Relaxed crystal structures

KCo2O3 (Cc), relaxed in r2SCAN+U:
{"group": "Cc", "cell": {"a": 10.408, "b": 6.007, "c": 5.403, "beta": 91.11}, "sites": [["Co", "4a", 0.1636, 0.1584, 0.287], ["Co", "4a", 0.8152, 0.1548, 0.2957], ["O", "4a", 0.215, 0.1126, 0.6313], ["O", "4a", 0.7649, 0.1283, 0.6435], ["O", "4a", -0.0049, 0.2191, 0.2851], ["K", "4a", -0.009, 0.6807, 0.2826]]}

RbCo2O3 (Cc), relaxed in r2SCAN+U:
{"group": "Cc", "cell": {"a": 10.363, "b": 6.088, "c": 5.481, "beta": 90.98}, "sites": [["Co", "4a", 0.163, 0.1476, 0.287], ["Co", "4a", 0.8092, 0.1459, 0.2962], ["O", "4a", 0.2271, 0.1079, 0.6231], ["O", "4a", 0.7472, 0.1229, 0.6343], ["O", "4a", -0.0074, 0.1828, 0.3036], ["Rb", "4a", -0.0129, 0.6719, 0.2957]]}

KCo2O3 (P21), relaxed in r2SCAN+U:
{"group": "P2_1", "cell": {"a": 6.059, "b": 5.398, "c": 6.062, "beta": 122.09}, "sites": [["Co", "2a", 0.3116, 0.289, 0.3413], ["Co", "2a", 0.9666, 0.2999, 0.6447], ["O", "2a", 0.3581, 0.6234, 0.4611], ["O", "2a", 0.8837, 0.6482, 0.5394], ["O", "2a", 0.2255, 0.2854, 0.0105], ["K", "2a", 0.6614, 0.2839, -0.017]]}

RbCoO2 (Pca21), relaxed in r2SCAN+U:
{"group": "Pca2_1", "cell": {"a": 5.857, "b": 8.374, "c": 5.467}, "sites": [["Co", "4a", 0.0778, 0.098, 0.29], ["O", "4a", 0.1331, 0.0347, 0.6387], ["O", "4a", 0.0403, 0.3037, 0.2933], ["Rb", "4a", 0.5397, 0.3471, 0.29]]}

KCoO2 (Pca21), relaxed in r2SCAN+U:
{"group": "Pca2_1", "cell": {"a": 5.678, "b": 8.216, "c": 5.33}, "sites": [["Co", "4a", 0.0686, 0.1051, 0.29], ["O", "4a", 0.1262, 0.0492, 0.6472], ["O", "4a", 0.0185, 0.3139, 0.2816], ["K", "4a", 0.5277, 0.3537, 0.2804]]}

RbCoO2 (P21), relaxed in r2SCAN+U:
{"group": "P2_1", "cell": {"a": 5.76, "b": 5.518, "c": 8.251, "beta": 88.42}, "sites": [["Co", "2a", 0.1673, 0, 1.0191], ["Co", "2a", 0.2988, 0.5085, 0.2227], ["O", "2a", 0.0895, 0.3307, 0.0821], ["O", "2a", 0.1764, 0.8331, 0.2039], ["O", "2a", 0.5931, 0.507, 0.127], ["O", "2a", 0.2844, 0.4486, 0.43], ["Rb", "2a", 0.6729, -0.0033, 0.2176], ["Rb", "2a", 0.7896, 0.4711, 0.4711]]}

KCo3O4 (Pmn21), relaxed in r2SCAN+U:
{"group": "Pmn2_1", "cell": {"a": 6.99, "b": 5.584, "c": 5.477}, "sites": [["Co", "2a", 0, 0.2011, 0], ["Co", "4b", 0.2543, 0.3277, 0.4933], ["O", "2a", 0, 0.8633, -0.0245], ["O", "2a", 0, 0.2574, 0.3378], ["O", "4b", 0.196, 0.3612, 0.8399], ["K", "2a", 0, 0.8206, 0.4971]]}

Rb2Co4O7 (C2), relaxed in r2SCAN+U:
{"group": "C2", "cell": {"a": 13.535, "b": 5.311, "c": 5.747, "beta": 100.57}, "sites": [["Co", "4c", 0.2672, 0, 0.1836], ["Co", "4c", 0.3817, 0.5162, 0.3573], ["O", "4c", 0.3006, 0.342, 0.107], ["O", "4c", 0.3865, 0.836, 0.238], ["O", "4c", 0.3141, 0.5174, 0.6117], ["O", "2b", 0, 0.8831, 0.5], ["Rb", "4c", 0.4056, 0.0075, 0.7477]]}

KCoO2 (P21), relaxed in r2SCAN+U:
{"group": "P2_1", "cell": {"a": 5.546, "b": 5.336, "c": 8.282, "beta": 90}, "sites": [["Co", "2a", 0.1869, 0, 0.0082], ["Co", "2a", 0.2946, 0.5068, 0.229], ["O", "2a", 0.1167, 0.3499, 0.0628], ["O", "2a", 0.2301, 0.8601, 0.2009], ["O", "2a", 0.6236, 0.4841, 0.1662], ["O", "2a", 0.2583, 0.4603, 0.4367], ["K", "2a", 0.7154, -0.0136, 0.2323], ["K", "2a", 0.7671, 0.4704, 0.4885]]}

CsCoO2 (P21), relaxed in r2SCAN+U:
{"group": "P2_1", "cell": {"a": 5.83, "b": 5.615, "c": 8.918, "beta": 89.43}, "sites": [["Co", "2a", 0.1703, -0.0086, 0.0163], ["Co", "2a", 0.2995, 0.5, 0.2026], ["O", "2a", 0.0917, 0.3207, 0.0729], ["O", "2a", 0.1851, 0.8226, 0.1857], ["O", "2a", 0.5904, 0.5009, 0.1142], ["O", "2a", 0.2873, 0.4424, 0.3951], ["Cs", "2a", 0.6835, 0.9924, 0.2162], ["Cs", "2a", 0.7829, 0.4646, 0.491]]}

RbCoO2 (Pca21), relaxed in PBE+U:
{"group": "Pca2_1", "cell": {"a": 5.921, "b": 8.536, "c": 5.533}, "sites": [["Co", "4a", 0.0768, 0.0969, 0.29], ["O", "4a", 0.1304, 0.0378, 0.642], ["O", "4a", 0.0353, 0.3006, 0.2906], ["Rb", "4a", 0.5339, 0.3452, 0.2874]]}
